Relaxed structures from a DFT study of the C vacancy at the Si core of the Lomer edge dislocation in SiC (F-43m)

They can include metastable forms and reference structures, such as a clean host or a free molecule. Learned potentials proposed many of the starting structures, and made any amorphous part.

The defect in the dipole's cell (C279Si280, charge -2), relaxed in r2SCAN:
559
Lattice="15.3561 -15.482 -1.5404 15.3562 15.482 1.5401 0 0 12.3218" pbc="T T T"
Si 15.337 -13.825 -0.002
C 13.933 -12.657 -0.001
C 17.005 -12.742 -0.007
Si 15.757 -9.399 0
Si 18.839 -9.439 0.001
Si 12.742 -9.32 0
Si 9.731 -9.211 0
C 14.28 -8.266 0
C 17.319 -8.304 0.002
C 20.439 -8.349 0.001
C 8.188 -8.2 0
C 11.271 -8.208 0
Si 6.641 -5.171 0
Si 9.714 -5.155 0
Si 12.725 -5.061 0
Si 15.729 -4.985 0.001
Si 18.82 -4.948 0.002
Si 21.964 -4.882 0.002
Si 25.116 -4.881 0.001
C 8.17 -4.177 0
C 5.163 -4.08 0
C 11.18 -4.048 0
C 14.155 -3.901 0.001
C 17.211 -3.858 0.001
C 20.338 -3.79 0.002
C 26.745 -3.79 0
C 23.541 -3.692 0.001
Si 6.685 -0.958 -0.002
Si 9.204 -0.968 0
Si 4.174 -0.875 0
Si 12.167 -0.665 0
Si 1.149 -0.606 0.001
Si 15.24 -0.582 0.001
Si 18.35 -0.521 0.001
Si 28.742 -0.522 0
Si 21.548 -0.373 0.001
Si 25.539 -0.371 0
Si 6.426 1.572 1.43
C 15.077 -14.909 1.54
Si 14.085 -11.568 1.54
Si 17.142 -11.641 1.535
C 18.777 -10.568 1.535
C 15.677 -10.497 1.538
C 12.684 -10.378 1.54
Si 8.187 -7.187 1.541
Si 11.27 -7.184 1.54
Si 14.287 -7.192 1.54
Si 17.328 -7.189 1.542
Si 20.438 -7.196 1.542
Si 23.545 -7.197 1.542
C 6.638 -6.184 1.542
C 9.729 -6.174 1.539
C 12.772 -6.114 1.539
C 15.786 -6.081 1.541
C 18.867 -6.074 1.542
C 21.989 -6.033 1.542
Si 8.152 -3.153 1.523
Si 11.09 -2.989 1.527
Si 14.027 -2.812 1.54
Si 17.09 -2.753 1.542
Si 20.251 -2.663 1.542
Si 26.828 -2.666 1.54
Si 23.537 -2.534 1.541
C 6.718 -2.051 1.541
C 9.556 -2.014 1.515
C 12.424 -1.748 1.538
C 15.457 -1.668 1.54
C 18.559 -1.613 1.541
C 28.526 -1.614 1.541
C 21.773 -1.482 1.541
C 25.315 -1.48 1.541
Si 10.147 1.463 1.542
Si 3.099 1.575 1.53
Si 13.324 1.605 1.539
Si 16.412 1.663 1.54
Si 19.434 1.756 1.541
Si 27.661 1.756 1.54
Si 22.256 2.08 1.541
Si 24.837 2.082 1.541
C 8.27 2.473 1.549
C 4.825 2.646 1.515
C 11.605 2.667 1.539
C 14.763 2.759 1.539
C 17.815 2.828 1.54
C 20.703 3.044 1.541
C 26.394 3.044 1.54
C 23.547 3.318 1.541
Si 6.634 5.958 1.543
Si 9.765 5.965 1.544
Si 12.903 6.042 1.54
Si 15.979 6.08 1.54
Si 18.991 6.156 1.54
Si 22.002 6.269 1.541
C 8.195 7.122 1.542
C 11.305 7.14 1.541
C 14.416 7.177 1.54
C 17.452 7.211 1.54
C 20.46 7.269 1.54
Si 18.981 10.392 1.54
Si 12.903 10.53 1.54
Si 15.983 10.475 1.54
C 17.544 11.547 1.54
C 14.508 11.615 1.54
Si 5.222 -3.058 1.56
C 3.866 -1.847 1.575
C 5.932 0.401 2.981
Si 15.324 -13.823 3.08
C 13.924 -12.654 3.081
C 16.981 -12.731 3.079
Si 15.756 -9.401 3.08
Si 18.84 -9.447 3.08
Si 12.742 -9.32 3.08
Si 9.732 -9.211 3.081
C 20.437 -8.352 3.081
C 14.28 -8.266 3.08
C 17.32 -8.309 3.08
C 8.189 -8.2 3.081
C 11.271 -8.208 3.08
Si 6.648 -5.169 3.084
Si 9.716 -5.15 3.075
Si 12.726 -5.06 3.076
Si 15.731 -4.986 3.081
Si 18.821 -4.949 3.082
Si 21.964 -4.882 3.082
Si 25.116 -4.88 3.081
C 8.174 -4.163 3.071
C 5.17 -4.086 3.097
C 11.181 -4.042 3.07
C 14.158 -3.902 3.08
C 17.213 -3.859 3.081
C 20.338 -3.791 3.082
C 26.746 -3.789 3.081
C 23.542 -3.691 3.081
Si 7.033 -1.038 3.065
Si 9.325 -1.025 3.075
Si 4.177 -0.695 3.051
Si 12.192 -0.668 3.08
Si 1.131 -0.592 3.077
Si 15.248 -0.582 3.081
Si 18.353 -0.521 3.082
Si 28.737 -0.519 3.08
Si 21.549 -0.372 3.082
Si 25.538 -0.37 3.081
C 10.47 0.389 3.077
C 2.812 0.507 3.075
C 13.573 0.52 3.079
C 16.662 0.577 3.08
C 19.758 0.672 3.08
C 27.335 0.674 3.081
C 22.726 1.065 3.081
C 24.366 1.066 3.081
Si 8.219 3.616 3.093
Si 4.934 3.756 3.074
Si 11.474 3.771 3.081
Si 14.606 3.849 3.079
Si 17.654 3.911 3.08
Si 20.608 4.093 3.081
Si 26.484 4.096 3.08
Si 23.545 4.283 3.081
C 6.611 4.791 3.08
C 9.793 4.807 3.086
C 12.974 4.927 3.08
C 16.066 4.991 3.08
C 19.053 5.103 3.081
C 22.014 5.265 3.081
C 25.077 5.265 3.08
Si 11.296 8.287 3.082
Si 14.399 8.284 3.082
Si 17.436 8.276 3.082
Si 20.455 8.287 3.082
C 12.862 9.409 3.081
C 15.935 9.389 3.083
C 18.947 9.351 3.084
C 9.743 9.451 3.082
Si 17.654 12.614 3.096
Si 14.627 12.717 3.08
C 16.258 13.796 3.082
C 15.074 -14.908 4.621
Si 14.081 -11.566 4.622
Si 17.134 -11.637 4.622
C 18.769 -10.567 4.622
C 15.672 -10.493 4.622
C 12.682 -10.376 4.621
Si 8.19 -7.187 4.622
Si 11.271 -7.182 4.619
Si 14.288 -7.192 4.62
Si 17.33 -7.192 4.622
Si 20.437 -7.198 4.622
Si 23.544 -7.198 4.621
C 6.643 -6.184 4.624
C 9.73 -6.17 4.618
C 12.774 -6.112 4.618
C 15.789 -6.083 4.621
C 18.868 -6.075 4.622
C 21.988 -6.034 4.622
Si 8.182 -3.163 4.616
Si 5.25 -3.021 4.622
Si 11.12 -3.006 4.618
Si 14.039 -2.814 4.621
Si 17.095 -2.754 4.622
Si 20.253 -2.663 4.622
Si 26.831 -2.665 4.62
Si 23.539 -2.534 4.621
C 6.763 -2.038 4.617
C 9.6 -2.039 4.616
C 3.935 -1.76 4.616
C 12.444 -1.753 4.62
C 15.466 -1.669 4.621
C 18.563 -1.613 4.622
C 28.531 -1.612 4.621
C 21.775 -1.482 4.622
C 25.317 -1.48 4.621
Si 6.254 1.447 4.587
Si 10.142 1.444 4.619
Si 3.06 1.59 4.617
Si 13.325 1.602 4.619
Si 16.413 1.662 4.62
Si 19.434 1.756 4.621
Si 27.656 1.756 4.621
Si 22.255 2.08 4.621
Si 24.835 2.082 4.621
C 8.199 2.422 4.616
C 4.793 2.652 4.614
C 11.596 2.662 4.619
C 14.762 2.758 4.619
C 17.814 2.828 4.62
C 20.702 3.044 4.621
C 26.391 3.045 4.621
C 23.546 3.319 4.621
Si 6.629 5.951 4.623
Si 9.759 5.958 4.625
Si 12.9 6.04 4.621
Si 15.978 6.079 4.621
Si 18.991 6.155 4.622
Si 22.003 6.269 4.622
C 8.191 7.117 4.622
C 11.302 7.138 4.623
C 14.415 7.175 4.622
C 17.452 7.21 4.622
C 20.46 7.268 4.622
Si 18.984 10.391 4.629
Si 12.905 10.532 4.621
Si 15.985 10.476 4.628
C 17.547 11.546 4.635
C 14.512 11.617 4.622
Si 15.324 -13.823 6.163
C 13.924 -12.655 6.162
C 16.981 -12.731 6.165
Si 15.756 -9.4 6.164
Si 18.84 -9.447 6.164
Si 12.742 -9.319 6.162
Si 9.733 -9.211 6.161
C 20.437 -8.352 6.162
C 14.28 -8.264 6.163
C 17.32 -8.309 6.164
C 8.192 -8.2 6.161
C 11.271 -8.205 6.161
Si 6.651 -5.164 6.161
Si 9.723 -5.153 6.161
Si 12.734 -5.065 6.161
Si 15.734 -4.987 6.162
Si 18.823 -4.95 6.162
Si 21.965 -4.882 6.162
Si 25.118 -4.88 6.161
C 8.183 -4.167 6.16
C 5.178 -4.064 6.161
C 11.194 -4.052 6.161
C 14.164 -3.904 6.161
C 17.216 -3.86 6.162
C 20.34 -3.791 6.162
C 26.749 -3.789 6.161
C 23.543 -3.691 6.161
Si 7.038 -1.036 6.16
Si 9.336 -1.031 6.16
Si 4.184 -0.679 6.161
Si 12.199 -0.672 6.161
Si 1.131 -0.587 6.161
Si 15.251 -0.584 6.161
Si 18.355 -0.521 6.162
Si 28.737 -0.519 6.161
Si 21.549 -0.372 6.162
Si 25.538 -0.37 6.161
C 5.905 0.385 6.162
C 10.476 0.385 6.16
C 2.806 0.512 6.162
C 13.576 0.519 6.159
C 16.663 0.577 6.161
C 19.759 0.672 6.161
C 27.333 0.673 6.162
C 22.726 1.065 6.162
C 24.365 1.066 6.161
Si 8.194 3.589 6.161
Si 4.921 3.758 6.163
Si 11.468 3.767 6.159
Si 14.604 3.848 6.16
Si 17.653 3.911 6.161
Si 20.608 4.093 6.162
Si 26.483 4.096 6.161
Si 23.545 4.283 6.161
C 6.601 4.786 6.162
C 9.781 4.791 6.16
C 12.969 4.923 6.159
C 16.064 4.989 6.16
C 19.053 5.102 6.161
C 22.015 5.264 6.161
C 25.077 5.265 6.161
Si 11.296 8.287 6.161
Si 14.4 8.284 6.163
Si 17.438 8.275 6.164
Si 20.459 8.287 6.163
C 18.95 9.349 6.167
C 12.864 9.41 6.161
C 15.937 9.388 6.166
C 9.743 9.451 6.161
Si 14.636 12.721 6.16
Si 17.69 12.653 6.159
C 16.27 13.808 6.161
C 15.077 -14.909 7.703
Si 14.085 -11.567 7.703
Si 17.143 -11.641 7.709
C 18.777 -10.569 7.71
C 15.677 -10.496 7.706
C 12.684 -10.377 7.702
Si 8.19 -7.187 7.7
Si 11.271 -7.181 7.703
Si 14.288 -7.191 7.704
Si 17.329 -7.189 7.703
Si 20.438 -7.196 7.702
Si 23.546 -7.197 7.7
C 6.643 -6.184 7.698
C 9.73 -6.169 7.704
C 12.773 -6.111 7.705
C 15.788 -6.081 7.703
C 18.868 -6.074 7.702
C 21.989 -6.033 7.701
Si 8.182 -3.163 7.705
Si 5.25 -3.021 7.7
Si 11.12 -3.006 7.704
Si 14.039 -2.814 7.702
Si 17.095 -2.754 7.702
Si 20.254 -2.663 7.703
Si 26.831 -2.665 7.701
Si 23.539 -2.534 7.702
C 6.763 -2.039 7.704
C 9.599 -2.039 7.705
C 3.935 -1.76 7.706
C 12.444 -1.753 7.702
C 15.466 -1.669 7.702
C 18.563 -1.613 7.702
C 28.531 -1.612 7.701
C 21.775 -1.482 7.702
C 25.317 -1.48 7.701
Si 6.254 1.446 7.736
Si 10.142 1.444 7.701
Si 3.06 1.59 7.708
Si 13.325 1.602 7.7
Si 16.413 1.662 7.701
Si 19.434 1.755 7.702
Si 27.656 1.756 7.702
Si 22.255 2.08 7.702
Si 24.835 2.081 7.701
C 8.199 2.422 7.706
C 4.793 2.651 7.711
C 11.596 2.662 7.699
C 14.762 2.758 7.7
C 17.814 2.827 7.701
C 20.702 3.043 7.702
C 26.391 3.045 7.701
C 23.546 3.318 7.702
Si 6.628 5.951 7.701
Si 9.759 5.958 7.697
Si 12.899 6.039 7.699
Si 15.978 6.077 7.7
Si 18.992 6.154 7.701
Si 22.004 6.268 7.702
C 8.191 7.117 7.7
C 11.302 7.138 7.698
C 14.414 7.173 7.7
C 17.452 7.207 7.701
C 20.462 7.266 7.701
Si 18.995 10.402 7.701
Si 12.908 10.533 7.7
Si 15.996 10.486 7.701
C 14.518 11.621 7.701
C 17.569 11.57 7.701
Si 15.337 -13.825 9.244
C 13.933 -12.657 9.243
Si 15.757 -9.398 9.243
Si 18.839 -9.439 9.243
Si 12.742 -9.32 9.242
Si 9.732 -9.211 9.242
C 14.28 -8.265 9.243
C 17.319 -8.304 9.242
C 20.439 -8.349 9.242
C 8.19 -8.2 9.241
C 11.272 -8.208 9.242
Si 6.648 -5.17 9.238
Si 9.716 -5.15 9.246
Si 12.726 -5.059 9.247
Si 15.731 -4.985 9.243
Si 18.821 -4.949 9.243
Si 21.965 -4.882 9.242
Si 25.117 -4.88 9.241
C 8.174 -4.164 9.25
C 5.169 -4.086 9.224
C 14.158 -3.901 9.243
C 17.213 -3.859 9.243
C 20.339 -3.791 9.243
C 26.746 -3.789 9.241
C 23.542 -3.691 9.242
Si 9.324 -1.025 9.246
Si 12.192 -0.668 9.242
Si 1.131 -0.592 9.246
Si 15.247 -0.583 9.242
Si 18.353 -0.521 9.242
Si 28.737 -0.519 9.242
Si 21.549 -0.373 9.242
Si 25.538 -0.37 9.242
C 10.47 0.389 9.243
C 2.812 0.507 9.249
C 13.572 0.52 9.241
C 16.662 0.577 9.241
C 19.758 0.672 9.242
C 27.335 0.674 9.242
C 22.726 1.065 9.242
C 24.366 1.066 9.242
Si 8.219 3.616 9.229
Si 11.474 3.771 9.238
Si 14.606 3.848 9.24
Si 17.654 3.911 9.241
Si 20.608 4.093 9.242
Si 26.485 4.096 9.242
Si 23.546 4.282 9.242
C 6.611 4.791 9.243
C 9.793 4.806 9.234
C 12.973 4.926 9.239
C 16.065 4.989 9.24
C 19.054 5.102 9.242
C 22.015 5.264 9.242
C 25.078 5.265 9.242
Si 11.297 8.287 9.238
Si 14.4 8.284 9.237
Si 17.439 8.275 9.238
Si 20.459 8.287 9.239
C 18.95 9.349 9.235
C 12.864 9.409 9.239
C 15.938 9.388 9.236
C 9.744 9.451 9.24
Si 14.636 12.721 9.242
Si 17.69 12.653 9.243
C 16.27 13.808 9.242
C 17.005 -12.742 9.25
C 11.181 -4.042 9.252
Si 7.032 -1.039 9.256
Si 4.177 -0.695 9.271
C 5.931 0.4 9.342
Si 4.934 3.756 9.252
C 3.866 -1.847 10.747
C 15.097 -14.913 10.782
Si 14.087 -11.567 10.782
Si 17.145 -11.637 10.783
C 18.773 -10.553 10.783
C 15.678 -10.495 10.783
C 12.685 -10.378 10.782
Si 8.187 -7.187 10.781
Si 11.27 -7.184 10.782
Si 14.287 -7.191 10.783
Si 17.328 -7.188 10.783
Si 20.438 -7.195 10.783
Si 23.546 -7.196 10.782
C 6.638 -6.184 10.78
C 9.729 -6.174 10.782
C 12.772 -6.114 10.783
C 15.786 -6.08 10.783
C 18.868 -6.073 10.783
C 21.989 -6.033 10.783
Si 8.152 -3.153 10.798
Si 5.222 -3.058 10.762
Si 11.089 -2.988 10.794
Si 14.027 -2.812 10.783
Si 17.09 -2.753 10.783
Si 20.251 -2.663 10.783
Si 26.828 -2.666 10.781
Si 23.538 -2.534 10.782
C 6.718 -2.053 10.779
C 9.555 -2.014 10.807
C 12.424 -1.748 10.784
C 15.457 -1.668 10.782
C 18.559 -1.613 10.783
C 28.526 -1.614 10.781
C 21.773 -1.482 10.783
C 25.315 -1.48 10.782
Si 10.147 1.463 10.779
Si 3.099 1.575 10.794
Si 13.324 1.605 10.781
Si 16.412 1.662 10.782
Si 19.434 1.756 10.782
Si 27.661 1.756 10.782
Si 22.256 2.08 10.783
Si 24.837 2.081 10.782
C 8.269 2.473 10.773
C 4.827 2.645 10.81
C 11.605 2.667 10.78
C 14.763 2.758 10.781
C 17.815 2.827 10.781
C 20.703 3.043 10.783
C 26.394 3.044 10.782
C 23.548 3.318 10.782
Si 6.634 5.958 10.781
Si 9.765 5.965 10.777
Si 12.903 6.042 10.779
Si 15.979 6.079 10.78
Si 18.991 6.155 10.781
Si 22.003 6.269 10.781
C 8.195 7.122 10.781
C 11.306 7.14 10.779
C 14.416 7.176 10.779
C 17.453 7.21 10.78
C 20.461 7.268 10.78
Si 18.984 10.391 10.773
Si 12.905 10.531 10.78
Si 15.985 10.475 10.774
C 17.547 11.546 10.767
C 14.512 11.617 10.78
Si 6.426 1.567 10.897
C 10.429 0.399 12.321
C 2.887 0.473 12.323
C 13.557 0.521 12.321
C 16.656 0.577 12.322
C 19.757 0.672 12.322
C 27.341 0.674 12.322
C 22.726 1.064 12.323
C 24.368 1.066 12.322
Si 8.242 3.637 12.322
Si 4.927 3.782 12.323
Si 11.48 3.774 12.32
Si 14.608 3.849 12.321
Si 17.655 3.912 12.321
Si 20.608 4.093 12.322
Si 26.485 4.096 12.322
Si 23.546 4.283 12.322
C 6.618 4.798 12.323
C 9.803 4.816 12.321
C 12.977 4.929 12.32
C 16.067 4.991 12.321
C 19.054 5.103 12.322
C 22.015 5.265 12.322
C 25.078 5.265 12.322
Si 11.296 8.287 12.321
Si 14.399 8.284 12.32
Si 17.437 8.276 12.32
Si 20.455 8.287 12.32
C 12.862 9.409 12.321
C 15.935 9.389 12.319
C 18.947 9.351 12.318
C 9.744 9.451 12.322
Si 17.654 12.614 12.306
Si 14.627 12.717 12.322
C 16.258 13.796 12.321
